Relaxed structures from a DFT study of P substituting for Al at the metastable form of the coincidence interface of IrAl(110) with O-terminated α-quartz SiO2(0001)

They can include metastable forms and reference structures, such as a clean host or a free molecule. Learned potentials proposed many of the starting structures, and made any amorphous part.

A slab (Al63Ir63O72Si30), relaxed in r2SCAN with the first 38 atoms held:
228
Lattice="0 8.4671 0 -14.9678 0 0 0 0 36.99" pbc="T T F"
Si -12.256 1.557 15.006
Si -9.775 5.786 15.06
Si -14.774 5.717 15.226
Si -7.332 1.705 15.258
Si -2.222 1.683 15.301
Si -4.748 5.97 15.283
O -13.635 0.93 15.491
O -1.036 4.882 15.821
O -11.019 5.281 15.92
O -5.954 1.797 16.132
O -8.52 5.962 16.1
O -3.39 6.124 16.163
O -8.517 1.455 16.341
O -11.308 1.643 16.339
O -3.344 1.231 16.429
O -0.981 1.627 16.401
O -5.862 5.511 16.428
O -13.757 5.891 16.5
Al -14.227 0.885 17.113
Al -2.142 5.131 17.144
Al -4.931 0.855 17.307
Al -7.631 5.021 17.32
Al -10.831 0.613 17.726
Al -10.921 5.033 17.654
Al -1.972 0.691 17.846
Al -7.91 0.736 17.88
Al -13.835 4.81 17.919
Ir -12.252 2.88 18.032
Al -4.904 4.964 17.968
Ir -9.26 7.102 18.038
Ir -6.34 2.924 18.108
Ir -0.523 2.973 18.095
Ir -9.247 3.054 18.079
Ir -3.344 3.057 18.126
Ir -12.515 7.248 18.087
Ir -3.443 7.165 18.106
Ir -0.326 7.245 18.101
Ir -6.288 7.28 18.102
O -8.826 2.95 6.51
O -11.393 7.228 6.538
O -6.11 7.23 6.505
O -13.982 2.893 6.642
O -3.603 3.051 6.626
O -1.386 7.302 6.617
O -4.644 2.228 7.546
O -7.115 6.482 7.524
O -12.215 6.388 7.646
O -2.3 6.431 7.621
O -9.701 2.216 7.651
O -14.852 2.11 7.752
Si -8.73 3.463 8.041
Si -11.306 7.661 8.094
Si -6.169 7.696 8.051
Si -13.903 3.359 8.189
Si -3.754 3.426 8.191
Si -1.388 7.649 8.197
O -6.808 0.615 8.5
O -9.348 4.848 8.514
O -12.014 0.506 8.65
O -14.562 4.718 8.695
O -4.458 4.767 8.685
O -2.092 0.485 8.783
O -7.457 3.129 8.977
O -9.996 7.359 8.989
O -12.626 3.03 9.117
O -5.003 7.325 9.104
O -0.15 7.267 9.156
O -2.622 3.029 9.272
Si -6.963 1.738 9.64
Si -9.468 5.979 9.654
Si -12.074 1.657 9.775
Si -14.565 5.89 9.801
Si -4.51 5.943 9.782
Si -2.114 1.63 9.911
O -10.606 1.929 10.392
O -5.558 2.005 10.403
O -13.079 6.162 10.367
O -8.036 6.237 10.366
O -3.054 6.184 10.441
O -0.652 1.861 10.55
O -8.055 1.227 10.712
O -10.54 5.472 10.753
O -13.095 1.18 10.942
O -0.588 5.446 11.013
O -5.55 5.531 10.952
O -3.148 1.181 11.081
Si -9.486 1.392 11.43
Si -11.978 5.677 11.452
Si -7.045 5.705 11.532
Si -4.632 1.499 11.632
Si -2.056 5.717 11.627
Si -14.517 1.444 11.66
O -9.902 8.417 12.017
O -12.434 4.271 12.089
O -7.54 4.275 12.091
O -5.274 0.185 12.31
O -2.621 4.382 12.342
O -0.017 0.108 12.435
O -9.354 2.455 12.637
O -11.879 6.801 12.604
O -14.396 2.651 12.725
O -2 6.883 12.742
O -4.548 2.644 12.771
O -7.026 6.761 12.763
Si -10.858 7.892 13.215
Si -13.34 3.731 13.311
Si -8.477 3.651 13.254
Si -6.182 7.95 13.445
Si -3.588 3.737 13.457
Si -1.029 7.92 13.506
O -11.647 0.684 13.802
O -9.444 4.783 13.838
O -14.137 4.96 13.961
O -7.189 0.518 14.16
O -1.987 0.582 14.169
O -4.54 4.838 14.159
O -12.412 3.055 14.429
O -9.993 7.245 14.399
O -7.553 3.095 14.464
O -2.668 3.043 14.6
O -5.19 7.35 14.59
O -0.245 7.177 14.693
Ir -9.374 0.669 20.048
Al -13.833 2.77 19.976
Al -10.835 2.797 20.022
Ir -12.356 4.907 20.047
Al -10.862 7.02 19.96
Al -1.869 7.024 20.027
Ir -12.335 0.678 20.076
Ir -6.382 0.694 20.107
Ir -3.386 0.686 20.081
Ir -0.395 0.719 20.09
Al -7.862 2.808 20.064
Al -4.871 2.785 20.082
Al -1.897 2.819 20.114
Ir -9.376 4.922 20.078
Ir -6.384 4.92 20.094
Ir -3.372 4.942 20.132
Ir -0.373 4.912 20.077
Al -13.867 7.045 20.098
Al -7.863 7.014 20.056
Al -4.879 7.048 20.11
Al -13.835 0.694 22.132
Al -10.873 0.683 22.134
Al -7.879 0.684 22.144
Al -1.888 0.694 22.133
Al -13.854 4.915 22.123
Al -10.848 4.919 22.129
Al -4.881 0.689 22.161
Ir -12.355 2.806 22.168
Ir -9.369 2.785 22.179
Ir -6.38 2.803 22.206
Ir -3.389 2.804 22.206
Ir -0.371 2.796 22.195
Al -7.894 4.922 22.153
Al -4.888 4.925 22.153
Al -1.868 4.925 22.16
Ir -12.346 7.017 22.17
Ir -9.379 7.039 22.183
Ir -6.387 7.029 22.198
Ir -3.372 7.037 22.206
Ir -0.389 7.046 22.182
Ir -12.35 0.675 24.263
Ir -9.372 0.686 24.281
Ir -6.384 0.676 24.27
Ir -3.38 0.681 24.273
Ir -0.377 0.677 24.265
Al -13.849 2.798 24.302
Al -10.865 2.793 24.295
Al -7.874 2.797 24.303
Al -4.877 2.8 24.318
Al -1.875 2.799 24.288
Ir -12.345 4.909 24.258
Ir -9.371 4.9 24.287
Ir -6.388 4.918 24.29
Ir -3.386 4.912 24.274
Ir -0.377 4.917 24.264
Al -13.846 7.031 24.262
Al -10.859 7.033 24.305
Al -7.901 7.034 24.299
Al -4.88 7.033 24.284
Al -1.87 7.034 24.308
Ir -3.4 7.049 26.349
Al -13.853 0.7 26.388
Al -7.869 0.693 26.449
Al -4.91 0.697 26.39
Al -1.852 0.675 26.367
Ir -12.342 2.782 26.352
Ir -9.352 2.787 26.386
Ir -6.375 2.787 26.376
Ir -3.359 2.793 26.393
Ir -0.411 2.815 26.385
Al -13.817 4.897 26.365
Al -4.9 4.917 26.401
Al -1.905 4.932 26.37
Ir -12.376 7.041 26.351
Ir -0.337 7.023 26.375
Ir -9.372 7.054 26.386
Ir -6.389 7.063 26.358
Al -10.846 0.685 26.471
Al -10.848 4.916 26.451
Al -7.893 4.92 26.456
Ir -3.391 0.618 28.392
Ir -0.417 0.665 28.431
Ir -12.447 4.748 28.448
Ir -6.375 4.937 28.416
Ir -0.377 4.937 28.379
Ir -3.362 5.036 28.425
Ir -9.319 0.73 28.526
Ir -12.363 0.825 28.481
Ir -6.283 0.756 28.535
Ir -9.371 4.922 28.492
Al -1.821 7.047 28.539
Al -13.984 2.757 28.625
Al -10.792 2.845 28.627
Al -4.783 2.908 28.568
Al -11.181 6.912 28.601
Al -4.904 6.998 28.565
Al -7.718 7.1 28.63
Al -7.879 2.838 28.662
Ir -1.926 2.808 28.848
Ir -13.817 7.102 28.802
Ir -9.476 6.977 30.238
Al -10.94 0.398 30.404
Al -1.983 0.996 30.421
Al -1.866 4.635 30.369
Al -13.87 5.366 30.401
Al -4.779 0.679 30.478

A slab (Al63Ir63O72Si30), relaxed in r2SCAN with the first 38 atoms held:
228
Lattice="0 8.4671 0 -14.9678 0 0 0 0 36.99" pbc="T T F"
Si -12.256 1.557 15.006
Si -9.775 5.786 15.06
Si -14.774 5.717 15.226
Si -7.332 1.705 15.258
Si -2.222 1.683 15.301
Si -4.748 5.97 15.283
O -13.635 0.93 15.491
O -1.036 4.882 15.821
O -11.019 5.281 15.92
O -5.954 1.797 16.132
O -8.52 5.962 16.1
O -3.39 6.124 16.163
O -8.517 1.455 16.341
O -11.308 1.643 16.339
O -3.344 1.231 16.429
O -0.981 1.627 16.401
O -5.862 5.511 16.428
O -13.757 5.891 16.5
Al -14.227 0.885 17.113
Al -2.142 5.131 17.144
Al -4.931 0.855 17.307
Al -7.631 5.021 17.32
Al -10.831 0.613 17.726
Al -10.921 5.033 17.654
Al -1.972 0.691 17.846
Al -7.91 0.736 17.88
Al -13.835 4.81 17.919
Ir -12.252 2.88 18.032
Al -4.904 4.964 17.968
Ir -9.26 7.102 18.038
Ir -6.34 2.924 18.108
Ir -0.523 2.973 18.095
Ir -9.247 3.054 18.079
Ir -3.344 3.057 18.126
Ir -12.515 7.248 18.087
Ir -3.443 7.165 18.106
Ir -0.326 7.245 18.101
Ir -6.288 7.28 18.102
O -8.824 2.949 6.506
O -11.386 7.231 6.532
O -6.108 7.223 6.502
O -13.978 2.889 6.637
O -3.599 3.046 6.622
O -1.383 7.296 6.612
O -4.64 2.221 7.542
O -7.114 6.475 7.521
O -9.7 2.213 7.645
O -12.209 6.388 7.637
O -2.296 6.425 7.618
O -14.847 2.108 7.75
Si -8.729 3.459 8.038
Si -6.168 7.689 8.048
Si -11.3 7.66 8.089
Si -13.897 3.357 8.183
Si -3.751 3.42 8.187
Si -1.384 7.645 8.191
O -6.808 0.608 8.496
O -9.347 4.843 8.513
O -12.01 0.504 8.648
O -14.557 4.717 8.688
O -4.459 4.76 8.681
O -2.088 0.481 8.776
O -7.456 3.123 8.973
O -9.99 7.356 8.985
O -12.62 3.029 9.111
O -5.001 7.319 9.1
O -0.145 7.265 9.149
O -2.619 3.025 9.268
Si -6.961 1.732 9.636
Si -9.463 5.977 9.651
Si -12.068 1.656 9.771
Si -14.558 5.889 9.794
Si -4.507 5.936 9.777
Si -2.11 1.626 9.906
O -10.599 1.929 10.386
O -5.554 1.999 10.396
O -13.072 6.159 10.359
O -8.028 6.235 10.359
O -3.049 6.175 10.433
O -0.648 1.854 10.544
O -8.05 1.223 10.711
O -10.532 5.475 10.755
O -13.089 1.184 10.939
O -0.581 5.445 11.007
O -5.544 5.528 10.952
O -3.144 1.176 11.076
Si -9.482 1.391 11.427
Si -11.973 5.678 11.449
Si -7.04 5.705 11.529
Si -4.627 1.499 11.626
Si -2.048 5.719 11.622
Si -14.512 1.447 11.657
O -9.901 8.417 12.015
O -12.428 4.273 12.089
O -7.538 4.277 12.091
O -5.268 0.19 12.314
O -2.607 4.389 12.349
O -0.004 0.113 12.441
O -9.35 2.456 12.633
O -11.88 6.805 12.6
O -14.396 2.659 12.716
O -1.993 6.894 12.726
O -4.542 2.654 12.757
O -7.023 6.765 12.756
Si -10.858 7.893 13.213
Si -13.338 3.734 13.308
Si -8.475 3.652 13.253
Si -6.18 7.952 13.444
Si -3.584 3.741 13.454
Si -1.025 7.924 13.503
O -11.644 0.686 13.801
O -9.444 4.783 13.837
O -14.134 4.964 13.96
O -7.19 0.519 14.159
O -1.985 0.584 14.167
O -4.539 4.84 14.157
O -12.414 3.055 14.429
O -9.994 7.244 14.398
O -7.552 3.095 14.463
O -2.672 3.042 14.601
O -5.192 7.351 14.591
O -0.25 7.176 14.692
Ir -9.375 0.667 20.045
Al -13.836 2.765 19.976
Al -10.838 2.793 20.02
Ir -12.36 4.904 20.046
Al -10.864 7.018 19.957
Al -1.872 7.021 20.028
Ir -12.339 0.676 20.075
Ir -6.379 0.691 20.11
Ir -3.386 0.683 20.086
Ir -0.4 0.714 20.094
Al -7.86 2.804 20.062
Al -4.869 2.781 20.082
Al -1.898 2.814 20.117
Ir -9.377 4.921 20.073
Ir -6.382 4.918 20.093
Ir -3.371 4.938 20.135
Ir -0.377 4.909 20.078
Al -13.872 7.043 20.098
Al -7.86 7.012 20.054
Al -4.877 7.045 20.111
Al -13.842 0.69 22.133
Al -10.877 0.679 22.128
Al -7.879 0.68 22.14
Al -1.891 0.688 22.142
Al -13.863 4.909 22.12
Al -10.853 4.915 22.118
Al -7.892 4.918 22.141
Al -4.878 0.684 22.167
Ir -12.359 2.801 22.167
Ir -9.371 2.78 22.173
Ir -6.376 2.797 22.207
Ir -3.391 2.797 22.216
Ir -0.376 2.79 22.202
Al -4.884 4.92 22.152
Al -1.867 4.919 22.165
Ir -12.352 7.012 22.168
Ir -9.379 7.038 22.174
Ir -6.385 7.025 22.201
Ir -3.372 7.031 22.215
Ir -0.393 7.041 22.188
Ir -12.354 4.899 24.249
Ir -12.356 0.671 24.26
Ir -9.375 0.673 24.273
Ir -6.387 0.667 24.279
Ir -3.382 0.672 24.29
Ir -0.38 0.67 24.278
Al -13.852 2.789 24.306
Al -10.864 2.786 24.29
Al -7.873 2.79 24.28
Al -4.883 2.789 24.339
Al -1.881 2.79 24.301
Ir -9.375 4.907 24.258
Ir -6.385 4.912 24.278
Ir -3.383 4.904 24.282
Ir -0.377 4.908 24.274
Al -13.854 7.025 24.264
Al -10.866 7.03 24.288
Al -7.896 7.031 24.297
Al -4.882 7.028 24.295
Al -1.869 7.026 24.321
Ir -12.381 7.038 26.343
Al -13.854 0.689 26.4
Al -10.859 0.681 26.448
Al -7.876 0.672 26.433
Al -4.928 0.69 26.405
Al -1.854 0.667 26.392
Ir -12.34 2.772 26.363
Ir -9.335 2.788 26.359
Ir -6.41 2.793 26.392
Ir -3.361 2.782 26.417
Ir -0.407 2.807 26.398
Al -13.814 4.895 26.385
Al -10.876 4.908 26.382
Al -7.891 4.924 26.393
Al -4.883 4.903 26.385
Al -1.896 4.922 26.388
Ir -9.396 7.042 26.375
Ir -6.383 7.036 26.375
Ir -3.396 7.038 26.367
Ir -0.336 7.012 26.39
Ir -3.418 0.609 28.416
Ir -12.376 4.751 28.446
Ir -6.413 4.948 28.412
Ir -0.36 4.94 28.413
Ir -9.369 5.022 28.414
Ir -3.374 4.996 28.43
Ir -9.379 0.556 28.528
Ir -6.344 0.644 28.542
Ir -0.4 0.632 28.45
Ir -12.353 0.836 28.51
Al -1.839 7.03 28.549
Al -13.973 2.764 28.619
Al -10.679 2.853 28.585
Al -4.886 2.868 28.562
Al -11.057 6.952 28.576
Al -7.847 7.049 28.637
Al -4.911 6.965 28.576
Ir -7.935 2.749 28.83
Ir -1.901 2.783 28.845
Ir -13.744 7.089 28.797
Al -10.877 0.658 30.408
Al -1.986 0.978 30.418
Al -7.899 4.55 30.358
Al -1.897 4.606 30.37
Al -13.796 5.353 30.399
Al -4.834 0.64 30.492
